Relaxed surfaces of CdGeCu2Se2Te2 (Fmm2)

Miller indices refer to the conventional cell with roughly a = 8.4 Å, b = 8.4 Å, c = 11.5 Å. A slab's termination, or an adsorbate's site, needn't be the most stable one. Unless it was free, the lattice is the bulk crystal's, which may come from another functional.

A (001) slab (3 Cd, 6 Cu, 3 Ge, 6 Se and 6 Te atoms), relaxed in r2SCAN with the first 14 atoms held:
24
Lattice="5.9886 0 0 -0.0324 5.9885 0 0 0 31.6534" pbc="T T F"
Se 1.361 1.368 11.77
Se 4.595 4.62 11.77
Cu 2.994 0 12.948
Cu -0.016 2.994 12.948
Te 4.409 1.571 14.384
Te 1.547 4.417 14.384
Ge 2.978 2.994 16.033
Cd 0 0 16.097
Se 1.617 1.626 17.527
Se 4.339 4.362 17.527
Cu 2.994 0 18.706
Cu -0.016 2.994 18.706
Te 4.558 1.423 20.142
Te 1.398 4.566 20.142
Cu 2.994 0 8.449
Te 4.778 1.582 8.593
Te 1.178 4.407 8.593
Ge 0 0 10.29
Cd 2.978 2.994 10.281
Ge 0 0 21.793
Cd 2.978 2.994 21.904
Se 1.247 1.41 23.319
Se 4.709 4.578 23.319
Cu 2.994 0 23.359

A (001) slab (3 Cd, 6 Cu, 3 Ge, 6 Se and 6 Te atoms), relaxed in r2SCAN with the first 12 atoms held:
24
Lattice="5.9886 0 0 -0.0324 5.9885 0 0 0 30.2172" pbc="T T F"
Cu 2.994 0 11.512
Cu -0.016 2.994 11.512
Te 4.558 1.423 12.948
Te 1.398 4.566 12.948
Ge 0 0 14.596
Cd 2.978 2.994 14.66
Se 1.361 1.368 16.091
Se 4.595 4.62 16.091
Cu 2.994 0 17.269
Cu -0.016 2.994 17.269
Te 4.409 1.571 18.706
Te 1.547 4.417 18.706
Te 4.378 1.602 7.218
Te 1.578 4.387 7.218
Cd 0 0 8.833
Ge 2.978 2.994 8.838
Se 1.619 1.628 10.361
Se 4.337 4.36 10.361
Cd 0 0 20.348
Ge 2.978 2.994 20.453
Se 1.478 1.486 22.049
Se 4.478 4.502 22.049
Cu 2.994 0 22.682
Cu -0.016 2.994 22.682

A (011) slab (3 Cd, 6 Cu, 3 Ge, 6 Se and 6 Te atoms), relaxed in r2SCAN with the first 8 atoms held:
24
Lattice="7.1541 0 0 0 8.4463 0 0 0 22.224" pbc="T T F"
Cu 5.489 2.112 10.607
Cu 5.489 6.335 10.607
Ge 2.078 4.223 10.729
Cd 2.13 0 10.768
Te 6.708 4.223 11.375
Te 6.583 0 11.544
Se 3.281 2.293 11.617
Se 3.281 6.153 11.617
Ge 4.787 0 6.755
Te 2.325 0 7.889
Cu 0.894 2.01 7.869
Cu 0.894 6.436 7.869
Te 2.02 4.223 8.049
Cd 4.797 4.223 7.975
Se 5.767 1.849 8.2
Se 5.767 6.597 8.2
Cu 3.02 2.106 14.075
Cu 3.02 6.341 14.075
Ge 6.726 0 14.174
Cd 6.623 4.223 14.302
Te 4.217 0 14.996
Se 0.772 1.921 14.971
Se 0.772 6.526 14.971
Te 3.977 4.223 15.183

A (010) slab (3 Cd, 6 Cu, 3 Ge, 6 Se and 6 Te atoms), relaxed in r2SCAN with the first 8 atoms held:
24
Lattice="7.1405 0 0 -2.1451 6.8107 0 0 0 25.1002" pbc="T T F"
Te 1.132 4.407 11.436
Cu 3.368 0.148 11.541
Cu 5.866 3.554 11.541
Te 5.775 1.001 11.646
Ge 7.104 0.027 13.664
Se 2.311 0.698 13.664
Cd 2.513 3.394 13.664
Se 5.023 4.397 13.664
Te 5.858 0.941 6.796
Te 1.204 4.354 7.257
Cu -0.996 3.173 7.899
Cu 1.67 6.808 7.899
Cd 6.963 0.13 9.172
Ge 2.432 3.454 9.355
Se 2.417 1.014 9.507
Se 4.755 4.2 9.507
Te 5.79 0.99 15.72
Cu 3.367 0.084 15.777
Cu 5.926 3.574 15.777
Te 1.217 4.345 15.965
Cd -1.688 6.475 17.455
Se 2.681 0.941 17.909
Se 4.903 3.971 17.909
Ge 2.494 3.408 18.184

A (113) slab (4 Cd, 8 Cu, 4 Ge, 8 Se and 8 Te atoms), relaxed in r2SCAN with the first 11 atoms held:
32
Lattice="5.9886 0 0 -2.9458 10.6697 0 0 0 26.9454" pbc="T T F"
Se 1.585 0.586 11.562
Cu 2.962 2.591 11.676
Te 1.398 4.564 12.118
Cd 2.978 6.811 12.711
Se 1.361 8.952 13.038
Cu 5.94 0.07 13.292
Te 4.526 2.168 13.653
Ge -0.032 4.255 14.273
Se -1.393 6.214 14.793
Cu -0.016 8.219 14.908
Te -1.58 10.192 15.349
Te 1.569 1.729 7.112
Se 1.537 5.607 8.183
Ge 2.602 3.566 8.406
Te 1.26 9.619 8.767
Cu 2.522 7.487 9.124
Cd 0.045 0.974 9.361
Se 4.435 3.279 9.85
Cu 0.049 5.127 10.015
Te -1.395 7.199 10.453
Ge 0.023 9.326 11.028
Cd 2.92 1.806 15.962
Se 1.394 4.019 16.241
Cu 3.26 5.71 16.777
Te 1.587 7.736 16.873
Ge 2.881 9.952 17.458
Cu -0.423 3.726 17.676
Se 4.708 1.399 17.993
Cd -0.699 7.284 18.48
Cu 2.878 0.283 18.705
Te 4.005 4.968 19.102
Se -1.737 9.598 19.401
